Relaxed structures: NbPt8

One point defect at a time was put into NbPt8: Pt vacancy (next to 1 Nb and 11 Pt); O interstitial. The perfect cell has 27 atoms. Its lattice was held, and the atoms relaxed.

A neutral Pt vacancy (next to 1 Nb and 11 Pt) in NbPt8 (I4/mmm), 27-atom cell, relaxed in r2SCAN:
{"group": "Imm2", "cell": {"a": 8.404, "b": 11.794, "c": 8.404}, "sites": [["Nb", "2a", 0, 0, 0.0022], ["Nb", "4d", 0, 0.3327, 0.9998], ["Pt", "2a", 0, 0, 0.6662], ["Pt", "4c", 0.1633, 0.5, 0.1616], ["Pt", "4c", 0.1654, 0.5, 0.8384], ["Pt", "4c", 0.1705, 0.5, 0.4998], ["Pt", "4d", 0, 0.3306, 0.329], ["Pt", "4d", 0, 0.3334, 0.6699], ["Pt", "8e", 0.159, 0.1607, 0.1656], ["Pt", "8e", 0.1632, 0.1682, 0.838], ["Pt", "8e", 0.168, 0.1639, 0.4975]]}

A neutral Pt vacancy (next to 1 Nb and 11 Pt) in NbPt8 (I4/mmm), 27-atom cell, relaxed in PBEsol:
{"group": "Imm2", "cell": {"a": 8.351, "b": 11.738, "c": 8.351}, "sites": [["Nb", "2a", 0, 0, 0.0025], ["Nb", "4d", 0, 0.3327, 0.9997], ["Pt", "2a", 0, 0, 0.6661], ["Pt", "4c", 0.1636, 0.5, 0.1617], ["Pt", "4c", 0.1654, 0.5, 0.8379], ["Pt", "4c", 0.1704, 0.5, 0.4999], ["Pt", "4d", 0, 0.3309, 0.3294], ["Pt", "4d", 0, 0.3333, 0.6696], ["Pt", "8e", 0.1597, 0.1614, 0.1659], ["Pt", "8e", 0.1634, 0.1679, 0.8376], ["Pt", "8e", 0.1678, 0.1642, 0.4977]]}

A neutral O interstitial in NbPt8 (I4/mmm), 27-atom cell, relaxed in r2SCAN:
28
Lattice="4.2022 4.2022 -5.8969 -4.2022 4.2022 -5.8969 -4.2022 4.2022 5.8969" pbc="T T T"
Pt -1.369 7.09 -9.87
O 0 7.016 -6.932
Pt -1.43 4.26 -5.94
Pt 1.43 4.26 -5.94
Pt -1.589 7.108 -5.801
Pt 0 2.847 -3.963
Pt -2.833 2.888 -3.973
Pt -5.574 5.598 -3.963
Pt -2.83 5.598 -3.963
Pt 0 5.734 -3.997
Pt -2.777 8.437 -3.962
Pt -4.202 9.663 -2.188
Nb -4.202 4.443 -2.135
Pt -1.42 4.259 -2.006
Pt 1.42 4.259 -2.006
Pt -4.202 7.005 -1.971
Pt -1.361 7.086 -1.994
Pt 0 2.829 -0.015
Pt -5.564 5.615 -0.014
Pt -2.841 5.615 -0.014
Pt 0 5.687 -0.035
Pt -2.613 2.905 0.095
Pt -1.425 4.235 1.935
Nb -4.202 4.287 1.967
Pt -2.842 2.884 3.903
Pt -5.574 5.617 3.894
Pt -2.83 5.617 3.894
Nb -4.202 4.232 5.851

A neutral O interstitial in NbPt8 (I4/mmm), 27-atom cell, relaxed in PBEsol:
28
Lattice="4.1756 4.1756 -5.869 -4.1756 4.1756 -5.869 -4.1756 4.1756 5.869" pbc="T T T"
O 0 6.964 -6.891
Pt -1.418 4.234 -5.912
Pt 1.418 4.234 -5.912
Pt -1.579 7.06 -5.774
Pt -2.812 2.867 -3.955
Pt 2.812 2.867 -3.955
Pt 0 5.692 -3.975
Pt 0 2.83 -3.945
Pt -5.539 5.565 -3.943
Pt -2.812 5.565 -3.943
Pt -2.76 8.387 -3.944
Pt -4.176 9.605 -2.177
Nb -4.176 4.405 -2.117
Pt -1.408 4.232 -1.997
Pt 1.409 4.232 -1.997
Pt -4.176 6.963 -1.967
Pt -1.355 7.04 -1.985
Nb 0 0.035 -0.045
Pt 0 2.814 -0.015
Pt -5.532 5.585 -0.016
Pt -2.819 5.585 -0.016
Pt 0 5.65 -0.035
Pt -2.597 2.884 0.095
Pt -1.416 4.212 1.925
Nb -4.176 4.256 1.952
Pt -2.821 2.865 3.884
Pt -5.542 5.585 3.877
Pt -2.809 5.585 3.877
